Relaxed structures from a DFT study of F2 adsorbed on fluorinated monoclinic HfO2(001), with 7.6 bridging F per nm²

They can include metastable forms and reference structures, such as a clean host or a free molecule. Learned potentials proposed many of the starting structures, and made any amorphous part.

A slab (F18Hf32O56), relaxed in r2SCAN+rVV10 with the first 28 atoms held:
106
Lattice="10.179 0 0 0 10.3684 0 0 0 27" pbc="T T F"
F 4.031 1.17 5
F 9.121 1.17 5
F 4.032 6.354 5
F 9.121 6.354 5
O 4.256 3.743 5.235
O 9.346 3.743 5.235
O 4.256 8.927 5.235
O 9.346 8.927 5.235
F 1.398 0.967 5.609
F 6.487 0.967 5.609
F 1.398 6.151 5.609
F 6.488 6.151 5.609
Hf 3.034 4.912 6.149
Hf 8.123 4.912 6.149
Hf 3.034 10.096 6.149
Hf 8.123 10.096 6.149
Hf 0.001 2.387 6.374
Hf 5.09 2.387 6.374
Hf 0.001 7.572 6.374
Hf 5.09 7.572 6.374
O 1.676 3.53 6.748
O 6.765 3.53 6.748
O 1.676 8.714 6.748
O 6.765 8.714 6.748
O 3.606 1.24 7.465
O 8.695 1.24 7.466
O 3.606 6.424 7.466
O 8.695 6.424 7.465
O 4.038 3.886 7.767
O 9.125 3.887 7.766
O 4.033 9.072 7.775
O 9.129 9.072 7.773
O 0.857 1.591 8.266
O 5.947 1.586 8.252
O 0.857 6.78 8.25
O 5.951 6.769 8.252
Hf 2.463 2.772 8.665
Hf 7.546 2.77 8.659
Hf 2.452 7.966 8.674
Hf 7.55 7.957 8.662
Hf 4.703 0.228 9.11
Hf 9.814 0.22 9.132
Hf 4.704 5.413 9.11
Hf 9.801 5.412 9.1
O 1.268 4.214 9.44
O 6.339 4.192 9.468
O 1.27 9.392 9.488
O 6.35 9.394 9.452
O 3.141 1.318 10.059
O 8.223 1.329 10.076
O 3.143 6.514 10.054
O 8.233 6.503 10.05
O 3.613 3.838 10.342
O 8.694 3.855 10.33
O 8.7 9.029 10.344
O 3.622 9.041 10.364
O 5.501 0.972 10.932
O 0.427 6.164 10.912
O 5.496 6.155 10.926
O 0.386 0.952 10.969
Hf 2.054 4.94 11.274
Hf 7.135 4.96 11.273
Hf 7.126 10.124 11.279
Hf 2.083 10.15 11.356
Hf 9.35 2.406 11.72
Hf 4.288 7.599 11.741
Hf 9.414 7.576 11.723
Hf 4.256 2.361 11.751
O 0.773 3.588 12.097
O 5.928 8.742 12.128
O 5.878 3.604 12.195
O 0.796 8.81 12.181
O 2.683 1.34 12.637
O 2.726 6.472 12.63
O 7.825 6.453 12.625
O 7.746 1.237 12.716
O 3.135 3.941 12.903
O 8.235 3.915 12.91
O 8.283 9.066 12.913
O 3.19 9.117 12.974
O 5.077 1.619 13.624
O 10.107 1.655 13.609
O 5.141 6.719 13.61
O 0.038 6.797 13.604
Hf 6.684 2.829 13.947
Hf 1.629 2.792 13.987
Hf 1.732 7.947 14.007
Hf 6.718 7.964 14.006
Hf 8.95 0.142 14.164
Hf 3.718 5.424 14.245
Hf 8.817 5.493 14.239
Hf 3.745 0.329 14.607
F 5.249 4.11 14.801
F 0.187 4.185 14.776
F 5.234 9.107 14.78
F 0.223 9.281 14.824
O 2.211 1.392 15.154
O 2.54 6.607 15.183
O 7.754 6.808 15.188
O 8.21 1.786 15.26
F 7.597 4.174 15.316
F 7.602 9.531 15.304
F 2.668 3.985 15.36
F 2.61 9.157 15.452
F 6.878 1.591 15.875
F 4.623 0.781 16.24

A slab (F18Hf32O56), relaxed in r2SCAN+rVV10 with the first 28 atoms held:
106
Lattice="10.179 0 0 0 10.3684 0 0 0 27" pbc="T T F"
F 4.031 1.17 5
F 9.121 1.17 5
F 4.032 6.354 5
F 9.121 6.354 5
O 4.256 3.743 5.235
O 9.346 3.743 5.235
O 4.256 8.927 5.235
O 9.346 8.927 5.235
F 1.398 0.967 5.609
F 6.487 0.967 5.609
F 1.398 6.151 5.609
F 6.488 6.151 5.609
Hf 3.034 4.912 6.149
Hf 8.123 4.912 6.149
Hf 3.034 10.096 6.149
Hf 8.123 10.096 6.149
Hf 0.001 2.387 6.374
Hf 5.09 2.387 6.374
Hf 0.001 7.572 6.374
Hf 5.09 7.572 6.374
O 1.676 3.53 6.748
O 6.765 3.53 6.748
O 1.676 8.714 6.748
O 6.765 8.714 6.748
O 3.606 1.24 7.465
O 8.695 1.24 7.466
O 3.606 6.424 7.466
O 8.695 6.424 7.465
O 4.039 3.886 7.767
O 9.125 3.887 7.766
O 4.033 9.072 7.775
O 9.129 9.072 7.773
O 0.857 1.591 8.266
O 5.948 1.586 8.252
O 0.856 6.781 8.25
O 5.952 6.769 8.252
Hf 2.464 2.773 8.665
Hf 7.546 2.77 8.659
Hf 2.452 7.966 8.674
Hf 7.55 7.957 8.662
Hf 4.704 0.228 9.11
Hf 9.814 0.22 9.131
Hf 4.704 5.413 9.11
Hf 9.801 5.411 9.1
O 1.269 4.215 9.439
O 6.339 4.191 9.468
O 1.271 9.393 9.486
O 6.351 9.394 9.452
O 3.141 1.318 10.059
O 8.223 1.33 10.076
O 3.143 6.514 10.053
O 8.233 6.503 10.05
O 3.613 3.839 10.342
O 8.695 3.856 10.329
O 8.701 9.029 10.343
O 3.623 9.042 10.364
O 5.501 0.973 10.932
O 0.427 6.164 10.912
O 5.497 6.156 10.926
O 0.387 0.952 10.969
Hf 2.054 4.94 11.274
Hf 7.136 4.96 11.273
Hf 7.127 10.124 11.278
Hf 2.083 10.151 11.355
Hf 9.351 2.407 11.72
Hf 4.289 7.6 11.741
Hf 9.414 7.576 11.722
Hf 4.257 2.361 11.75
O 0.774 3.588 12.096
O 5.928 8.742 12.128
O 5.879 3.604 12.195
O 0.798 8.807 12.178
O 2.683 1.34 12.637
O 2.727 6.472 12.63
O 7.824 6.453 12.625
O 7.746 1.237 12.717
O 3.135 3.941 12.902
O 8.235 3.916 12.909
O 8.284 9.066 12.911
O 3.191 9.118 12.974
O 5.076 1.619 13.622
O 10.107 1.656 13.608
O 5.141 6.72 13.611
O 0.039 6.796 13.603
Hf 6.685 2.829 13.947
Hf 1.63 2.791 13.986
Hf 1.732 7.946 14.006
Hf 6.719 7.964 14.005
Hf 8.95 0.143 14.164
Hf 3.718 5.424 14.245
Hf 8.817 5.493 14.239
Hf 3.745 0.326 14.605
F 5.249 4.108 14.802
F 0.188 4.185 14.774
F 5.235 9.107 14.781
F 0.224 9.28 14.82
O 2.209 1.388 15.152
O 2.539 6.606 15.183
O 7.755 6.809 15.188
O 8.21 1.786 15.262
F 7.598 4.175 15.315
F 7.604 9.531 15.303
F 2.669 3.982 15.36
F 2.612 9.154 15.452
F 6.875 1.588 15.871
F 4.621 0.78 16.238

A slab (F18Hf32O56), relaxed in r2SCAN+rVV10 with the first 28 atoms held:
106
Lattice="10.179 0 0 0 10.3684 0 0 0 27" pbc="T T F"
F 4.031 1.17 5
F 9.121 1.17 5
F 4.032 6.354 5
F 9.121 6.354 5
O 4.256 3.743 5.235
O 9.346 3.743 5.235
O 4.256 8.927 5.235
O 9.346 8.927 5.235
F 1.398 0.967 5.609
F 6.487 0.967 5.609
F 1.398 6.151 5.609
F 6.488 6.151 5.609
Hf 3.034 4.912 6.149
Hf 8.123 4.912 6.149
Hf 3.034 10.096 6.149
Hf 8.123 10.096 6.149
Hf 0.001 2.387 6.374
Hf 5.09 2.387 6.374
Hf 0.001 7.572 6.374
Hf 5.09 7.572 6.374
O 1.676 3.53 6.748
O 6.765 3.53 6.748
O 1.676 8.714 6.748
O 6.765 8.714 6.748
O 3.606 1.24 7.465
O 8.695 1.24 7.466
O 3.606 6.424 7.466
O 8.695 6.424 7.465
O 4.037 3.889 7.77
O 9.126 3.889 7.771
O 4.036 9.073 7.772
O 9.127 9.073 7.771
O 0.854 1.596 8.263
O 5.942 1.596 8.263
O 0.853 6.782 8.263
O 5.943 6.78 8.262
Hf 2.46 2.774 8.666
Hf 7.549 2.773 8.665
Hf 2.458 7.959 8.667
Hf 7.549 7.957 8.665
Hf 4.707 0.227 9.114
Hf 9.8 0.226 9.115
Hf 4.707 5.411 9.113
Hf 9.796 5.411 9.113
O 1.269 4.216 9.452
O 6.356 4.214 9.454
O 1.27 9.4 9.457
O 6.359 9.4 9.452
O 3.14 1.325 10.056
O 8.23 1.325 10.056
O 3.14 6.51 10.056
O 8.229 6.509 10.055
O 3.616 3.846 10.346
O 8.704 3.847 10.345
O 8.708 9.03 10.346
O 3.617 9.032 10.352
O 0.397 0.953 10.955
O 5.486 0.953 10.954
O 0.398 6.14 10.951
O 5.486 6.139 10.95
Hf 2.052 4.946 11.287
Hf 7.139 4.944 11.288
Hf 2.056 10.132 11.297
Hf 7.141 10.127 11.288
Hf 4.294 2.399 11.739
Hf 9.38 2.4 11.734
Hf 4.295 7.586 11.739
Hf 9.389 7.587 11.737
O 0.817 3.568 12.124
O 5.909 3.567 12.133
O 0.828 8.749 12.133
O 5.917 8.743 12.126
O 2.713 1.29 12.644
O 7.795 1.283 12.64
O 2.711 6.473 12.641
O 7.807 6.467 12.639
O 3.156 3.938 12.926
O 8.248 3.933 12.929
O 3.165 9.127 12.944
O 8.253 9.118 12.928
O 5.06 1.663 13.667
O 10.144 1.665 13.655
O 5.074 6.828 13.654
O 10.159 6.844 13.664
Hf 1.655 2.781 14.014
Hf 6.753 2.78 14.021
Hf 1.669 7.965 14.025
Hf 6.76 7.952 14.014
Hf 3.708 0.28 14.293
Hf 8.801 0.27 14.261
Hf 3.714 5.451 14.26
Hf 8.808 5.451 14.261
F 0.282 4.226 14.774
F 5.368 4.223 14.776
F 0.276 9.408 14.769
F 5.354 9.356 14.755
O 2.433 1.421 15.178
O 7.58 1.437 15.185
O 2.493 6.615 15.185
O 7.587 6.616 15.185
F 2.74 3.986 15.396
F 7.818 3.999 15.397
F 2.725 9.179 15.414
F 7.805 9.186 15.393
F 4.941 0.708 16.488
F 4.783 2.051 16.869

A slab (F18Hf32O56), relaxed in r2SCAN+rVV10 with the first 28 atoms held:
106
Lattice="10.179 0 0 0 10.3684 0 0 0 27" pbc="T T F"
F 4.031 1.17 5
F 9.121 1.17 5
F 4.032 6.354 5
F 9.121 6.354 5
O 4.256 3.743 5.235
O 9.346 3.743 5.235
O 4.256 8.927 5.235
O 9.346 8.927 5.235
F 1.398 0.967 5.609
F 6.487 0.967 5.609
F 1.398 6.151 5.609
F 6.488 6.151 5.609
Hf 3.034 4.912 6.149
Hf 8.123 4.912 6.149
Hf 3.034 10.096 6.149
Hf 8.123 10.096 6.149
Hf 0.001 2.387 6.374
Hf 5.09 2.387 6.374
Hf 0.001 7.572 6.374
Hf 5.09 7.572 6.374
O 1.676 3.53 6.748
O 6.765 3.53 6.748
O 1.676 8.714 6.748
O 6.765 8.714 6.748
O 3.606 1.24 7.465
O 8.695 1.24 7.466
O 3.606 6.424 7.466
O 8.695 6.424 7.465
O 4.044 3.889 7.764
O 9.123 3.878 7.761
O 4.044 9.075 7.77
O 9.128 9.081 7.767
O 5.95 6.774 8.249
O 0.834 1.624 8.284
O 5.946 1.588 8.271
O 0.844 6.805 8.277
Hf 7.552 7.957 8.649
Hf 2.469 2.771 8.656
Hf 7.548 2.771 8.674
Hf 2.458 7.976 8.672
Hf 4.701 0.224 9.13
Hf 9.802 0.228 9.123
Hf 4.704 5.419 9.105
Hf 9.811 5.387 9.095
O 1.294 4.223 9.42
O 1.304 9.47 9.409
O 6.346 4.206 9.456
O 6.358 9.388 9.471
O 8.223 6.503 10.04
O 3.137 1.329 10.061
O 8.211 1.326 10.119
O 3.135 6.513 10.051
O 3.62 3.849 10.334
O 8.702 3.842 10.325
O 3.63 9.039 10.344
O 8.711 9.015 10.318
O 0.347 6.028 10.937
O 5.498 6.168 10.923
O 0.359 0.897 11.007
O 5.49 0.953 10.977
Hf 7.163 4.999 11.247
Hf 2.067 4.968 11.27
Hf 2.027 10.09 11.332
Hf 7.166 10.089 11.281
Hf 4.24 2.393 11.711
Hf 4.311 7.607 11.745
Hf 9.393 7.554 11.696
Hf 9.428 2.426 11.764
O 0.981 8.456 11.88
O 0.842 3.559 12.094
O 5.838 3.665 12.148
O 5.981 8.738 12.139
O 2.711 1.308 12.616
O 7.628 1.395 12.632
O 2.756 6.458 12.624
O 7.786 6.498 12.637
O 3.141 3.948 12.928
O 8.205 3.991 12.879
O 3.226 9.1 12.907
O 8.41 9.15 12.949
O 0.008 6.746 13.558
O 4.986 1.752 13.695
O 10.025 1.806 13.663
O 5.103 6.882 13.674
F 1.034 10.059 13.651
Hf 6.591 2.955 13.894
Hf 1.632 2.829 14.033
Hf 1.65 7.944 13.983
Hf 6.804 8.047 14.024
O 7.581 1.12 14.075
Hf 3.717 5.502 14.248
Hf 8.804 5.471 14.245
Hf 3.64 0.283 14.255
Hf 9.374 0.027 14.59
F 5.35 9.48 14.721
F 0.265 4.272 14.79
F 5.361 4.313 14.848
O 2.441 1.486 15.182
O 2.514 6.659 15.173
O 7.622 6.66 15.179
F 7.803 3.826 15.327
F 0.122 8.652 15.285
F 2.72 4.05 15.383
F 2.722 9.204 15.389
F 7.762 9.321 15.409
F 9.5 0.875 16.271
